Relaxed point defects in ZnAl31Ir32 (Im-3m)

Each is one defect in a periodic cell, named by the atoms that it adds and removes. Nearby atoms may have rearranged, and its site needn't be the most stable one. Unless it was free, the lattice is the bulk crystal's, which may come from another functional.

One interstitial H atom (Al31HIr32Zn), relaxed in r2SCAN with the lattice free:
65
Lattice="-5.9713 -6.0446 5.9713 5.9712 -6.0447 -5.9712 5.9723 -6.0446 5.9724" pbc="T T T"
Al 5.972 -6.056 -3.005
Ir 4.457 -10.582 -1.485
Ir 4.481 -7.556 -1.483
Ir 7.453 -7.567 -1.482
Ir 4.481 -4.555 -1.483
Al 2.969 -12.101 0.02
Zn 11.924 -12.101 0.017
Al 5.961 -9.078 0.007
Al 8.946 -9.078 0.008
Al 2.984 -9.043 0.015
Al 2.977 -6.056 0.009
Al 5.972 -6.056 0.015
Al 2.984 -3.069 0.015
Ir 1.499 -10.561 1.503
Ir 4.469 -10.592 1.496
Ir 7.451 -10.6 1.487
Ir 10.429 -10.573 1.511
Ir 1.481 -7.554 1.51
Ir 4.472 -7.565 1.499
Ir 7.453 -7.574 1.511
Ir 1.481 -4.558 1.51
Ir 4.472 -4.547 1.499
Ir 1.499 -1.551 1.503
Al 5.953 -15.087 2.984
Al 8.957 -15.086 2.984
Al 2.963 -12.101 2.984
Al 5.959 -12.101 2.991
Al 8.951 -12.101 2.99
Al -0.011 -9.078 2.993
Al 2.975 -9.078 2.993
Al 5.953 -9.114 2.984
Al 8.957 -9.115 2.984
Al -0.018 -6.056 3.003
Al 2.984 -6.056 3.005
Al 5.948 -6.056 2.999
Al -0.011 -3.034 2.993
Al 2.975 -3.034 2.993
Ir 4.465 -16.606 4.469
Ir 7.469 -16.457 4.472
Ir 4.458 -13.599 4.487
Ir 7.453 -13.561 4.488
Ir 1.482 -10.589 4.49
Ir 4.458 -10.602 4.487
Ir 7.453 -10.641 4.488
Ir 7.469 -7.744 4.472
Ir -1.514 -7.574 4.486
Ir 1.478 -7.567 4.487
Ir 4.465 -7.596 4.469
Ir 1.478 -4.544 4.487
Al 5.953 -15.104 5.987
Al 2.965 -12.101 5.986
Al 5.96 -12.101 5.981
Al -0.011 -9.078 5.979
Al 2.975 -9.079 5.979
Al 5.953 -9.097 5.987
Al -0.018 -6.056 5.967
Al 3.002 -6.056 5.967
Ir 4.467 -13.607 7.473
Ir 1.482 -10.582 7.482
Ir 4.467 -10.594 7.473
Ir -1.502 -7.565 7.467
Ir 1.479 -7.556 7.459
Ir 4.458 -7.583 7.483
Al 2.985 -12.101 8.956
H 1.496 -12.101 10.444
